Relaxed structures: Al3Ba on amorphous HfSiO4

The learned potential PET-MAD made the oxide and the electrode by melting and quenching. DFT then relaxed the atoms toward forces of 0.1 eV/Å.

A periodic stack of oxide and electrode (Al32Ba11Hf19O76Si19), relaxed in r2SCAN:
157
Lattice="10.5 0 0 0 10.5 0 0 0 26.7349" pbc="T T T"
Si 0.072 1.592 0.423
O 7.396 7.34 0.39
O 6.663 2.439 0.522
O 1.567 0.954 0.65
O 2.288 8.972 0.838
O 6.299 9.665 1.088
O 5.972 5.074 1.178
O 3.968 6.765 1.306
Hf 0.227 8.293 1.417
O 0.823 6.414 1.472
Si 7.381 8.531 1.458
O 9.671 1.416 1.746
O 8.872 9.212 1.652
Hf 6.252 1.01 1.834
O 9.282 4.66 1.821
Hf 7.443 3.882 1.911
Si 4.586 5.49 2.006
O 4.212 1.055 2.062
O 3.603 4.204 2.209
Hf 2.533 10.32 2.334
Si 10.343 5.648 2.487
O 0.664 9.755 2.839
O 9.56 7.032 3.04
O 7.097 7.931 2.975
O 5.902 2.786 3.086
Hf 3.959 2.625 3.323
O 7.478 0.652 3.376
Hf 9.432 0.236 3.476
O 5.097 5.859 3.502
O 3.324 8.916 3.479
O 0.66 5.108 3.762
O 7.659 4.448 3.885
Si 8.381 7.755 3.939
O 2.417 1.177 3.996
O 8.972 9.078 4.592
Si 3.224 8.41 5.008
Si 4.685 5.888 5.052
O 4.441 1.789 5.245
Si 7.483 5.266 5.234
O 8.014 6.794 5.207
O 9.725 1.164 5.276
O 3.369 4.957 5.287
O 1.9 7.497 5.31
Si 3.101 0.891 5.499
Ba 6.988 2.047 5.526
Hf 1.47 5.54 5.453
O 4.463 7.439 5.478
O 5.966 5.229 5.822
O 3.351 9.812 5.861
O 0.56 3.647 6.003
O 8.35 4.462 6.35
O 2.163 1.446 6.658
Hf 0.247 1.645 6.919
Si 9.884 4.336 6.918
O 0.023 5.827 7.001
Ba 9.198 7.997 7.74
O 9.689 3.125 7.965
Al 0.219 0.032 9.36
Ba 3.807 9.86 9.832
Al 3.984 3.457 10.061
Ba 8.353 2.748 10.203
Al 4.472 6.181 10.19
Al 1.442 2.315 10.635
Al 6.878 7.341 10.614
Al 0.837 8.148 10.815
Al 8.831 9.325 10.931
Al 9.291 6.533 11.329
Al 5.311 1.911 11.748
Al 6.465 10.006 11.89
Al 0.451 0.116 11.963
Al 5.766 4.838 12.257
Al 4.986 7.581 12.522
Al 2.839 1.215 12.721
Ba 1.983 5.213 12.752
Al 2.593 8.924 12.941
Al 8.491 4.552 13.026
Al 10.358 2.403 13.102
Al 7.347 2.136 13.376
Al 7.54 7.637 13.502
Al 10.38 8.15 13.473
Al 8.55 10.203 13.581
Al 4.924 3.216 14.317
Al 0.737 0.092 14.677
Ba 5.235 10.35 15.037
Al 2.437 2.304 15.075
Al 9.081 5.923 15.162
Al 0.215 3.739 15.435
Al 7.396 3.65 15.541
Al 1.958 8.241 15.45
Al 8.83 1.503 15.553
Ba 5.527 6.298 16.043
Al 0.916 6.096 16.576
Al 2.404 0.058 16.839
Ba 9.098 8.812 16.924
Al 0.369 1.602 17.113
O 7.262 6.878 18.017
Ba 2.964 3.39 18.116
Ba 8.804 4.538 18.545
Ba 2.503 8.046 19.157
Si 7.056 7.412 19.498
O 7.236 9.044 19.576
O 5.654 6.972 20.197
O 4.582 9.85 20.321
O 8.34 6.835 20.423
O 2.764 5.758 20.628
O 10.099 8.908 20.823
O 8.673 3.09 20.938
O 0.309 6.334 20.916
O 6.207 3.958 20.959
Hf 4.761 5.331 21.013
O 6.777 1.285 21.144
Hf 6.397 9.889 21.133
Si 9.631 7.402 21.216
O 2.258 9.691 21.374
Si 3.643 0.009 21.458
O 3.532 1.598 21.455
Si 7.149 2.817 21.538
Si 1.54 5.561 21.684
O 1.036 4.011 21.958
O 0.852 1.534 22.058
Hf 0.496 10.053 22.228
O 3.813 4.172 22.423
O 7.208 8.764 22.532
Hf 9.766 2.675 22.551
Hf 2.498 2.686 22.849
O 4.566 10.118 22.826
O 9.486 7.463 22.858
O 1.882 6.261 23.109
O 7.488 2.849 23.152
O 9.402 0.643 23.257
Si 8.112 8.02 23.629
O 0.955 9.135 23.878
O 2.604 0.843 24.085
O 9.913 3.53 24.238
Si 4.143 0.296 24.293
Hf 3.793 5.158 24.274
O 7.549 6.701 24.294
O 5.13 1.496 24.633
O 2.669 3.592 24.585
O 8.599 9.123 24.715
Si 8.966 0.194 24.786
Hf 0.946 7.12 24.792
O 5.523 4.365 25.041
Hf 6.657 2.661 25.117
O 4.997 6.858 25.237
O 7.785 1.053 25.345
O 3.877 9.714 25.485
O 10.264 5.711 25.623
O 2.546 6.2 25.601
Si 9.724 4.22 25.694
Hf 1.705 9.927 25.654
O 10.237 0.571 25.801
Hf 6.679 5.974 25.873
O 8.07 4.257 25.999
O 0.186 8.462 26.224
Hf 3.592 7.73 26.349
O 10.464 3.122 26.661

A periodic stack of oxide and electrode (Al32Ba11Hf19O76Si19), relaxed in r2SCAN:
157
Lattice="10.5 0 0 0 10.5 0 0 0 27.1972" pbc="T T T"
Hf 10.046 4.252 0.222
O 3.998 4.922 0.437
O 2.024 7.159 0.424
O 2.666 10.102 0.424
O 1.516 4.01 0.454
O 5.306 0.364 0.592
O 9.033 0.514 0.667
O 3.582 2.309 0.929
Si 2.975 3.842 1.075
O 7.665 8.385 1.079
Hf 5.855 8.977 1.218
Hf 1.406 8.94 1.326
Hf 8.798 6.913 1.687
O 9.984 2.679 1.816
Si 9.788 1.089 1.979
O 6.053 3.451 2.001
Hf 5.192 1.706 2.248
O 9.766 5.092 2.162
O 0.666 0.278 2.276
O 7.174 5.907 2.288
O 2.937 4.03 2.685
O 4.901 8.055 2.689
O 10.197 8.104 2.74
O 6.481 0.003 2.76
Si 6.646 4.569 3.029
O 8.849 1.045 3.336
O 2.581 9.154 3.257
O 3.724 1.153 3.558
Hf 9.811 3.769 3.672
O 7.87 3.888 3.844
Si 7.618 0.119 3.909
Si 3.876 8.331 3.865
O 1.211 2.429 4.104
Si 2.143 3.813 4.059
O 5.504 4.982 4.141
Hf 1.862 0.433 4.178
O 0.996 4.93 4.265
Si 9.87 8.606 4.286
O 8.303 9.171 4.282
O 3.256 7.038 4.632
O 0.345 9.763 4.821
O 4.669 9.2 5.053
Hf 5.071 1.39 5.191
O 3.309 3.7 5.176
O 6.951 0.652 5.295
O 9.79 7.328 5.268
Si 4.763 4.425 5.453
O 9.636 4.105 5.782
O 2.93 0.224 5.956
O 5.545 3.146 6.108
Si 3.214 6.683 6.235
Hf 10.498 5.79 6.292
O 4.5 5.682 6.455
Si 3.931 9.536 6.54
O 1.899 5.934 6.705
O 3.272 8.117 7.014
Ba 7.389 8.865 7.138
Ba 7.827 3.501 7.425
O 5.018 9.959 7.607
Al 9.414 6.378 8.958
Al 6.717 6.225 9.38
Ba 4.317 8.932 10.392
Al 0.212 8.433 10.531
Al 7.999 8.203 10.562
Al 8.37 5.376 11.314
Ba 8.85 0.934 11.397
Ba 5.094 4.094 11.595
Al 1.458 0.052 11.964
Al 1.674 7.037 12.271
Al 10.304 4.754 12.917
Al 9.486 7.667 12.914
Al 3.772 1.067 13.01
Al 6.806 7.126 12.98
Al 2.4 4.657 13.507
Al 4.168 6.901 13.488
Al 0.833 2.221 13.64
Al 5.736 9.655 13.637
Al 7.997 3.501 13.662
Al 2.726 9.173 13.806
Al 10.441 10.029 14.21
Al 7.726 0.926 14.434
Al 4.39 3.015 14.824
Al 0.749 6.762 14.8
Al 6.255 5.266 15.058
Al 9.515 4.715 15.587
Al 2.596 0.981 15.684
Al 3.537 5.555 15.852
Al 4.338 8.407 15.854
Al 1.653 3.601 16.017
Al 5.329 0.583 16.237
Al 6.948 2.782 16.181
Al 1.508 9.017 16.265
Ba 8.042 8.397 16.353
Ba 9.97 1.37 17.341
Al 7.553 5.012 17.472
Al 5.25 6.559 17.651
Ba 0.672 6.155 18.25
Ba 4.312 3.198 18.257
O 9.097 9.132 19.008
Ba 3.372 9.229 19.065
Si 10.162 9.431 20.142
O 0.175 0.534 20.23
O 0.931 8.378 20.18
Ba 7.456 7.198 20.431
O 10.045 5.79 20.95
O 4.792 2.602 21.018
O 10.106 2.997 21.155
O 7.764 4.42 21.244
O 2.122 2.086 21.294
Si 0.524 1.651 21.418
Si 9.369 4.427 21.584
O 9.494 9.019 21.628
Si 3.623 1.957 21.954
Hf 0.816 7.254 21.974
Hf 5.988 3.946 22.082
O 4.997 5.579 22.238
O 3.835 0.388 22.286
O 2.409 8.374 22.644
O 0.248 0.847 22.813
O 9.513 4.623 23.201
O 1.43 5.641 23.163
Hf 3.399 6.452 23.178
O 3.9 2.899 23.295
O 7.591 7.703 23.36
O 7.326 0.038 23.487
Hf 8.941 9.259 23.515
Hf 3.561 9.547 23.725
O 1.038 3.139 23.785
O 6.775 3.671 23.819
O 4.949 7.971 23.878
Si 0.45 4.608 23.966
O 10.387 7.882 24.03
Si 6.446 7.645 24.525
Hf 0.86 1.398 24.692
O 3.602 4.981 24.843
O 2.333 0.002 24.945
Si 6.62 0.02 24.935
Si 3.711 3.36 24.877
O 4.997 0.188 25.001
O 9.671 0.015 25.116
O 2.518 7.359 25.053
O 6.328 6.243 25.337
O 6.916 8.958 25.447
O 0.324 5.128 25.485
O 2.606 2.385 25.58
Hf 6.583 4.255 25.654
O 5.017 2.959 25.773
O 7.423 1.07 25.909
Hf 0.564 7.284 25.904
O 10.085 2.193 26.155
Si 9.002 0.952 26.305
Hf 3.715 0.867 26.611
Hf 3.635 6.568 26.581
O 8.147 3.951 26.7
O 4.84 7.985 27.032
O 0.153 8.835 27.034
O 9.633 6.348 27.18

A periodic stack of oxide and electrode (Al32Ba11Hf19O76Si19), relaxed in r2SCAN:
157
Lattice="10.5 0 0 0 10.5 0 0 0 25.8261" pbc="T T T"
Hf 1.017 2.207 0.278
O 9.59 2.049 0.409
O 3.026 5.47 0.565
Si 1.681 9.072 0.661
Hf 9.857 6.433 0.876
O 7.747 9.829 0.973
O 0.817 7.815 1.119
Si 4.743 8.867 1.348
O 3.157 9.191 1.33
O 0.894 10.467 1.253
O 4.972 7.26 1.426
O 8.348 7.213 1.671
O 1.932 2.661 1.958
O 7.416 3.144 2.006
O 4.579 3.608 2.042
O 10.383 5.017 2.192
Hf 3.968 5.816 2.201
O 5.631 9.452 2.562
Hf 7.774 8.805 2.742
Si 3.284 2.738 2.772
Si 6.057 3.581 2.796
Si 0.224 10.453 2.848
O 9.661 9.281 3.049
O 3.878 1.349 3.202
O 9.976 1.353 3.212
O 6.045 5.175 3.234
O 2.742 6.742 3.397
Si 10.142 5.117 3.774
O 1.477 10.233 3.826
Hf 8.188 1.925 3.888
O 3.051 3.872 3.949
O 7.385 0.158 3.974
O 6.122 2.542 4.01
O 8.55 4.956 4.091
Hf 5.267 0.331 4.207
O 7.222 7.375 4.178
O 0.204 6.55 4.295
Si 7.158 5.809 4.405
O 0.468 3.959 4.62
O 3.925 9.425 4.582
Si 1.746 6.872 4.674
Si 2.426 9.72 5.049
Si 1.996 4.049 5.21
O 1.835 8.242 5.494
O 2.224 5.618 5.659
O 8.281 2.424 5.761
O 6.625 5.188 5.799
O 5.14 0.865 6.071
O 2.342 0.339 6.208
O 2.356 3.052 6.393
Hf 7.11 3.596 6.985
Ba 10.414 1.407 7.08
Hf 3.716 1.614 7.152
O 5.149 3.199 7.473
Ba 4.062 5.968 7.592
Al 9.342 4.437 8.72
Al 6.685 7.946 8.95
Al 4.401 9.253 9.318
Al 5.32 3.332 9.371
Al 9.267 7.207 9.371
Al 2.417 0.563 9.546
Al 7.034 5.383 9.533
Al 1.793 8.221 9.453
Al 7.726 10.312 9.49
Al 7.795 2.474 9.81
Al 0.961 5.435 9.897
Al 10.405 10.011 10.027
Al 2.905 3.03 10.285
Al 0.217 2.505 10.383
Al 5.169 0.96 10.644
Ba 3.972 6.099 11.265
Al 0.209 7.647 11.59
Al 7.68 1.36 12.307
Ba 6.652 8.328 12.304
Ba 8.729 4.853 12.448
Al 1.637 3.83 12.638
Ba 2.581 10 12.666
Al 9.665 9.962 12.724
Al 4.092 2.861 13.134
Al 10.398 1.934 13.2
Al 5.486 0.679 13.849
Al 1.428 6.592 13.753
Al 6.647 2.923 14.29
Al 5.572 5.295 14.257
Al 9.665 7.814 14.272
Al 3.876 7.259 14.428
Al 1.909 2.14 14.884
Al 3.022 4.709 14.869
Al 7.337 6.99 15.315
Al 5.338 9.081 15.565
Ba 8.4 0.477 15.663
Al 6.986 4.459 16.447
Ba 10.471 4.865 16.41
Ba 1.624 8.995 16.473
Ba 4.495 2.018 17.029
Ba 4.451 6.46 17.803
O 1.606 6.61 17.76
Si 0.951 6.744 19.198
O 0.281 8.217 19.288
O 3.531 0.294 19.644
O 10.374 5.519 19.564
O 6.208 9.767 19.666
O 8.874 9.786 19.941
O 0.919 0.067 20.073
O 1.925 2.567 20.122
O 4.241 8.14 20.159
Si 4.646 9.697 20.242
O 7.679 7.416 20.348
Si 2.213 1.002 20.408
O 2.028 6.483 20.392
Si 7.512 9.036 20.379
Si 10.39 9.349 20.401
O 6.997 4.52 20.491
Hf 8.544 5.567 20.743
Hf 1.5 4.464 21.03
O 3.537 4.816 21.108
O 9.627 3.835 21.58
Hf 5.353 4.125 21.62
O 7.987 1.528 21.693
O 5.467 2.23 21.67
Hf 3.688 6.93 21.773
O 4.757 10.165 21.794
O 10.369 8.705 21.884
O 7.214 9.278 21.988
O 2.427 0.863 22.061
O 5.519 6.132 22.206
Si 9.114 2.437 22.301
O 0.405 5.834 22.33
O 2.509 8.612 22.282
O 10.437 1.528 22.455
Hf 6.376 0.731 22.563
O 8.214 6.019 22.732
O 1.792 3.384 22.796
Si 1.434 1.795 22.984
Hf 6.763 7.541 22.977
Hf 0.955 7.637 23.23
O 4.821 8.206 23.37
O 2.629 6.318 23.492
O 4.483 3.883 23.648
Hf 3.578 9.734 23.56
O 8.669 3.096 23.757
Hf 9.691 4.986 23.775
O 4.591 1.067 23.945
O 7.176 0.322 24.37
O 1.562 1.184 24.453
Si 4.649 2.551 24.645
Hf 2.709 4.644 24.64
O 10.289 6.761 24.661
O 7.333 8.19 24.709
O 1.936 9.002 24.834
O 0.798 4.039 25.079
O 6.066 2.734 25.384
Si 6.964 9.617 25.432
O 3.287 2.809 25.498
O 8.675 4.925 25.614
Hf 8.003 3.056 25.796
O 5.31 9.503 25.765

A periodic stack of oxide and electrode (Al32Ba11Hf19O76Si19), relaxed in r2SCAN:
157
Lattice="10.5 0 0 0 10.5 0 0 0 26.7345" pbc="T T T"
Hf 4.308 2.284 0.221
O 8.73 2.263 0.157
Si 10.333 2.261 0.156
O 3.373 0.221 0.402
O 0.386 0.743 0.384
O 9.133 6.859 0.372
O 6.159 2.584 0.777
O 1.287 5.439 0.915
Hf 0.364 7.165 1.123
Si 7.668 2.947 1.172
O 9.531 9.198 1.163
O 7.99 4.505 1.284
O 6.508 7.633 1.417
O 0.334 2.98 1.537
Si 0.148 10.246 1.63
O 1.481 9.238 1.666
Si 3.034 9.904 1.803
O 3.415 2.557 1.891
O 3.468 5.771 1.987
Hf 7.994 6.324 2.106
O 4.046 8.707 2.059
Hf 2.12 3.936 2.255
O 8.085 2.154 2.632
O 6.447 10.465 2.806
O 9.879 6.745 2.859
O 2.949 0.319 3.124
O 10.451 0.452 3.092
Hf 5.582 8.653 3.329
Si 7.108 1.173 3.608
Hf 10.161 2.753 3.57
O 0.442 4.59 3.572
O 7.204 5.251 3.615
Si 3.494 6.139 3.587
O 7.557 7.915 3.751
O 2.091 6.908 4.013
O 3.169 4.569 4.054
O 4.806 6.89 4.06
O 6.173 2.138 4.454
Si 3.341 0.128 4.713
O 8.221 0.492 4.702
Hf 0.415 6.183 4.722
O 4.62 9.656 4.779
O 8.923 3.718 4.971
Si 7.754 4.832 5.027
Si 8.387 7.883 5.124
O 9.964 8.35 5.064
Hf 0.102 10.416 5.149
O 0.49 1.973 5.304
O 3.577 1.58 5.438
Hf 2.262 3.307 5.372
O 1.963 10.01 5.386
O 8.573 6.277 5.592
O 1.084 4.884 6.14
Hf 5.425 2.765 6.232
O 6.703 4.393 6.18
O 7.587 8.839 6.199
Si 7.843 10.497 6.282
O 3.818 3.835 6.598
O 9.392 0.138 6.841
O 6.709 0.896 6.938
Ba 9.521 2.964 7.46
Ba 6.649 6.259 8.298
Ba 2.469 5.036 8.66
Ba 5.152 0.813 9.473
Al 3.805 8.119 10.024
Ba 9.718 9.411 10.079
Al 1.147 1.896 10.227
Al 9.986 5.996 10.265
Al 6.428 8.369 10.875
Ba 8.354 3.022 11.148
Al 2.334 10.197 11.191
Al 1.63 7.292 11.365
Al 7.666 6.242 11.561
Al 3.146 2.508 11.817
Al 1.167 4.348 11.817
Al 7.051 0.025 12.445
Ba 4.491 5.572 12.427
Al 4.503 9.119 12.51
Al 0.57 1.525 12.942
Al 9.611 7.116 13.164
Al 5.552 2.178 13.283
Al 1.179 9.133 13.467
Al 6.977 7.962 13.692
Al 3.189 0.577 13.887
Al 1.483 6.352 13.947
Al 8.459 1.867 14.131
Al 10.161 4.118 14.181
Al 7.415 4.652 14.176
Al 9.091 9.695 14.164
Al 2.388 3.308 14.341
Al 3.595 8.417 14.939
Al 5.755 10.293 15.038
Al 4.984 3.76 15.399
Al 5.723 6.538 15.628
Al 3.129 5.805 15.759
Ba 1.04 0.503 16.441
Al 8.068 0.533 16.443
Al 8.981 3.141 16.511
Al 1.103 4.054 16.568
Ba 9.368 6.96 16.635
Al 6.843 4.579 17.003
Ba 3.469 5.283 19.07
O 10.243 8.304 19.499
Ba 9.627 2.729 19.973
O 8.254 10.07 20.038
O 6.497 1.453 20.226
Si 0.965 7.308 20.258
O 0.299 0.321 20.438
O 4.623 3.369 20.416
Si 9.743 9.566 20.408
O 1.698 3.689 20.865
Si 7.029 0.099 20.969
Si 5.95 2.724 21.089
O 5.882 9.46 21.134
O 1.751 8.411 21.244
O 7.213 3.716 21.396
O 10.394 6.407 21.37
O 2.821 0.905 21.753
Hf 3.249 2.778 21.897
O 9.845 9.145 21.985
Hf 1.353 10.17 22.147
O 3.176 5.285 22.245
Hf 1.079 4.978 22.296
O 7.53 0.555 22.434
O 4.746 7.425 22.398
O 5.289 2.286 22.545
Si 5.885 8.585 22.521
O 7.359 7.988 22.715
O 10.251 3.538 22.932
Hf 9.27 7.446 23.049
Si 4.238 6.09 23.16
Hf 7.249 4.363 23.32
O 0.599 0.998 23.521
O 2.119 3.25 23.549
O 8.644 5.648 23.543
O 5.474 5.187 23.596
O 0.92 6.658 23.676
O 5.357 9.615 23.713
Si 0.65 2.553 23.898
O 2.331 9.059 24.111
Hf 6.62 1.041 24.152
O 7.37 2.819 24.458
O 3.36 6.575 24.511
Si 1.943 7.513 24.558
O 9.715 8.444 24.706
O 4.757 1.189 25.184
Hf 3.953 9.857 25.19
O 0.402 2.808 25.495
O 7.562 10.454 25.486
O 7.013 7.609 25.594
Hf 8.471 8.826 26.098
O 1.77 7.439 26.172
O 3.348 3.874 26.264
O 4.666 8.451 26.255
O 5.172 5.941 26.632
Hf 3.206 5.76 26.668
Si 5.84 7.385 26.651

A periodic stack of oxide and electrode (Al32Ba11Hf19O76Si19), relaxed in r2SCAN:
157
Lattice="10.5 0 0 0 10.5 0 0 0 27.9582" pbc="T T T"
O 10.066 7.748 0.04
O 1.375 9.953 0.218
Hf 8.145 6.774 0.448
O 9.9 3.293 0.509
O 4.157 8.533 0.471
O 6.852 5.167 0.572
Si 5.68 4.166 0.956
O 4.196 4.942 1.113
O 9.156 0.278 1.423
Hf 0.805 6.809 1.697
O 2.913 6.827 1.81
Si 1.539 10.096 1.823
O 5.766 10.048 1.898
Hf 9.707 2.127 2.007
Si 4.419 9.183 2.016
O 7.054 7.506 2.129
Hf 7.653 9.473 2.114
O 9.339 6.143 2.229
O 3.078 10.074 2.262
O 0.997 1.046 2.41
O 5.831 3.532 2.435
O 1.697 4.707 2.382
Si 3.188 5.317 2.397
O 0.624 8.892 2.431
O 7.992 2.236 2.915
O 4.511 8.244 3.339
Si 6.967 3.292 3.567
O 10.47 3.048 3.709
O 3.862 5.156 3.849
O 8.672 8.807 3.764
Hf 0.139 5.206 3.854
Hf 7.79 6.716 3.87
O 1.205 6.974 3.852
O 7.674 4.694 3.991
Hf 1.42 1.792 4.304
O 3.28 2.178 4.327
Hf 0.012 8.444 4.465
O 1.352 10.194 4.721
O 6.326 2.581 4.885
O 9.492 6.634 5.014
O 6.481 7.38 5.217
O 1.64 4.617 5.343
Hf 4.697 8.089 5.28
Si 3.214 5.066 5.379
O 4.37 10.273 5.454
Hf 4.636 2.14 5.702
O 3.537 6.561 5.981
O 0.778 1.518 6.264
O 4.046 3.961 6.263
Si 1.054 10.403 6.354
O 10.402 9.268 6.464
Si 3.987 10.183 7.054
Ba 10.054 3.868 7.169
O 2.35 10.095 7.282
O 4.624 8.744 7.401
O 4.52 1.14 7.566
Ba 8.448 8.954 8.309
Ba 3.884 6.622 8.899
Al 8.969 1.76 9.786
Al 9.955 6.113 9.852
Ba 5.45 1.798 10.17
Al 7.22 6.522 10.212
Al 8.162 4.132 10.724
Al 5.951 8.801 11.105
Al 8.195 10.406 11.447
Al 1.318 7.122 11.577
Ba 1.351 0.538 11.742
Al 9.114 7.877 11.796
Al 0.086 4.556 12.148
Al 5.597 4.641 12.123
Al 2.831 4.464 12.177
Al 4.005 7.262 12.321
Al 9.027 2.312 12.492
Al 4.505 10.348 12.901
Al 6.838 6.857 12.951
Al 3.941 2.481 13.488
Al 6.919 9.389 13.611
Al 7.992 4.552 13.678
Al 6.635 2.06 13.777
Al 1.685 6.083 14.03
Al 0.222 8.419 13.981
Al 9.224 0.132 14.12
Al 2.88 8.571 14.326
Al 2.699 0.626 15.109
Ba 4.693 5.605 15.419
Al 5.18 9.818 15.428
Ba 0.536 3.259 15.52
Al 5.044 2.059 16.01
Al 7.54 0.784 16.106
Ba 8.153 7.416 16.132
Al 7.399 3.494 16.187
Al 1.215 7.269 16.31
Al 3.344 8.896 17.123
Ba 0.09 10.231 17.71
Al 3.239 1.057 17.809
Al 5.772 10.333 17.997
Ba 5.91 3.09 19.304
O 9.943 9.729 20.47
O 7.96 7.561 20.627
Ba 3.877 9.6 20.702
O 5.04 5.652 20.821
Si 9.169 8.479 21.218
O 7.75 4.575 21.461
O 1.646 1.095 21.733
O 9.385 2.452 21.743
Hf 6.775 6.263 21.672
O 3.379 3.212 21.806
O 10.322 7.543 21.847
Hf 10.215 0.683 21.976
O 2.037 6.219 22.091
Hf 3.643 5.139 22.152
Si 9.002 3.926 22.317
O 10.265 4.93 22.293
O 8.528 9.452 22.428
Si 2.798 1.894 22.587
Si 0.512 6.333 22.687
O 5.857 9.377 22.716
O 4.018 0.847 22.833
O 7.439 7.233 23.274
Si 7.264 8.824 23.298
O 5.095 5.987 23.363
O 10.426 0.364 23.841
O 6.851 1.758 23.848
O 8.471 3.834 23.844
O 2.166 2.383 23.996
Hf 5.449 0.421 24.209
O 3.343 4.613 24.331
O 0.521 6.619 24.262
Si 7.262 3.091 24.683
O 5.987 4.096 24.809
Si 4.862 5.235 24.821
O 7.273 9.478 24.782
Si 2.306 3.529 25.125
Si 0.417 0.02 25.345
O 2.039 10.483 25.43
O 0.832 4.023 25.475
O 4.805 1.666 25.561
O 10.361 9.005 25.799
O 5.118 9.549 25.955
O 7.946 2.905 26.114
O 4.604 5.967 26.203
Hf 0.492 7.006 26.242
Si 6.699 9.143 26.341
O 2.445 7.89 26.412
O 10.193 0.956 26.458
O 3.059 3.239 26.519
Hf 9.682 3.697 26.591
O 9.38 5.647 26.769
O 7.037 7.678 26.893
Hf 3.138 9.818 26.928
Si 4.271 2.23 26.975
O 7.564 10.214 27.166
O 1.542 5.968 27.732
Hf 3.436 6.688 27.707
Hf 9.495 9.746 27.66
O 3.692 1.001 27.81
O 5.394 3.052 27.784

A periodic stack of oxide and electrode (Al32Ba11Hf19O76Si19), relaxed in r2SCAN:
157
Lattice="10.5 0 0 0 10.5 0 0 0 26.7705" pbc="T T T"
O 3.044 5.803 0.049
Si 6.202 6.855 -0.002
Si 6.7 3.892 0.136
O 2.898 8.465 0.132
Si 2.637 10.07 0.206
O 7.174 8.048 0.362
O 0.021 6.237 0.688
Si 10.077 0.077 0.835
O 6.598 0.211 0.831
O 3.849 0.267 0.987
Si 3.389 7.119 0.957
O 1.268 0.053 1.058
O 5 6.951 1.112
O 3.086 3.587 1.395
O 9.45 9.214 1.361
O 7.304 3.405 1.528
Si 5.256 0.333 1.782
O 9.736 1.317 1.83
Hf 7.599 9.006 2.075
O 0.314 3.561 2.168
O 2.614 7.157 2.357
Hf 0.32 5.524 2.54
O 5.243 1.638 2.67
Hf 8.79 3.178 2.792
O 5.409 9.502 2.758
Hf 0.99 1.52 2.992
Si 3.164 3.815 2.981
O 9.084 5.052 3.295
O 7.495 7.568 3.402
O 2.123 4.93 3.486
O 8.036 10.379 3.492
O 2.753 2.371 3.645
O 4.609 4.108 3.666
O 1.204 0.011 4.135
O 7.522 2.427 4.206
O 4.819 7.008 4.253
O 10.209 2.29 4.356
Hf 2.809 6.769 4.398
O 0.646 6.867 4.395
Hf 4.752 1.964 4.578
Si 7.614 0.865 4.659
Hf 4.938 9.145 4.746
Si 7.486 7.448 5.002
O 6.106 0.48 5.137
O 3.053 8.555 5.273
O 3.71 0.42 5.36
Hf 5.197 5.17 5.381
O 7.218 5.889 5.521
O 8.92 7.919 5.571
Si 10.416 7.33 5.785
O 6.439 8.41 5.782
O 8.65 0.815 5.936
Si 9.899 1.906 5.927
O 3.404 5.599 5.935
O 5.191 3.241 6.012
Hf 1.884 10.146 5.986
O 0.673 8.575 6.481
O 0.629 1.143 6.606
O 9.417 3.246 6.674
O 10.191 6.043 6.767
Hf 8.514 4.952 6.921
Ba 9.297 9.773 8.216
Ba 5.123 2.969 8.574
Ba 0.841 4.92 9.278
Al 7.571 5.306 9.497
Al 2.136 10.29 9.674
Al 8.403 2.798 10.012
Al 0.135 1.441 10.604
Al 8.928 7.287 10.654
Al 0.972 7.993 10.916
Al 6.73 0.942 10.963
Al 4.061 1.079 11.171
Al 6.258 3.925 11.542
Al 3.491 3.715 11.74
Ba 5.255 7.872 11.7
Al 8.73 9.766 11.798
Al 8.848 4.875 11.905
Al 0.663 3.394 12.419
Al 1.812 5.866 12.461
Al 8.826 1.831 12.601
Ba 1.571 -0.001 13.209
Al 9.784 7.503 13.172
Al 6.739 5.084 13.905
Al 3.866 5.09 14.11
Ba 5.675 1.727 14.329
Al 9.805 5.031 14.358
Al 8.881 9.783 14.731
Al 1.979 3.348 14.929
Al 9.647 2.426 15.1
Al 5.305 6.932 15.318
Al 8.127 7.029 15.382
Al 4.112 9.339 15.356
Ba 1.424 7.078 15.974
Al 6.666 9.26 16.132
Al 2.719 0.972 16.193
Al 7.903 4.42 16.189
Al 0.196 0.207 16.404
Al 0.892 2.725 17.343
Al 4.99 0.159 17.64
Ba 4.286 4.028 17.622
Al 4.454 7.98 17.712
Ba 8.132 1.664 18.295
Ba 1.91 10.224 19.493
O 9.365 4.288 19.814
Hf 0.491 3.111 20.125
O 9.141 7.081 20.143
O 10.084 1.312 20.321
Ba 6.666 8.609 20.331
O 2.274 2.104 20.503
O 7.044 5.516 20.64
Si 8.664 5.501 20.557
O 4.028 4.005 21.096
O 7.78 0.625 21.296
O 6.201 2.673 21.579
Si 9.278 1.211 21.737
Si 2.958 2.968 21.691
Si 9.786 7.277 21.673
O 0.835 7.67 21.797
Hf 5.773 4.613 21.91
O 9.409 5.714 22.057
Si 6.562 1.271 22.234
O 1.627 3.859 22.176
O 5.39 0.159 22.329
O 9.197 2.744 22.282
O 8.822 8.325 22.441
O 9.93 0.215 22.788
O 4.633 5.991 22.934
O 3.417 2.062 22.97
O 6.474 7.826 23.108
O 2.007 9.979 23.087
O 7.012 4.553 23.471
Hf 1.885 7.941 23.482
Hf 3.854 0.227 23.695
O 7.287 1.587 23.69
O 3.924 8.399 23.706
Si 5.109 7.248 23.801
Si 7.914 8.212 23.813
Hf 8.417 3.436 24.038
Hf 1.285 3.962 24.182
O 1.427 6.12 24.329
Hf 0.49 0.232 24.441
O 0.44 2.198 24.406
O 7.714 9.587 24.594
O 8.546 7.09 24.759
O 0.52 8.491 24.817
O 9.918 4.622 24.851
O 5.177 0.461 25.152
O 5.431 6.977 25.343
O 2.42 0.153 25.48
O 2.71 3.649 25.491
Hf 10.281 6.577 25.55
Hf 7.023 0.639 25.566
O 7.431 2.848 25.828
O 9.68 0.374 26.067
O 5.093 3.858 26.63
Si 3.517 4.239 26.741
O 7.062 5.464 26.73
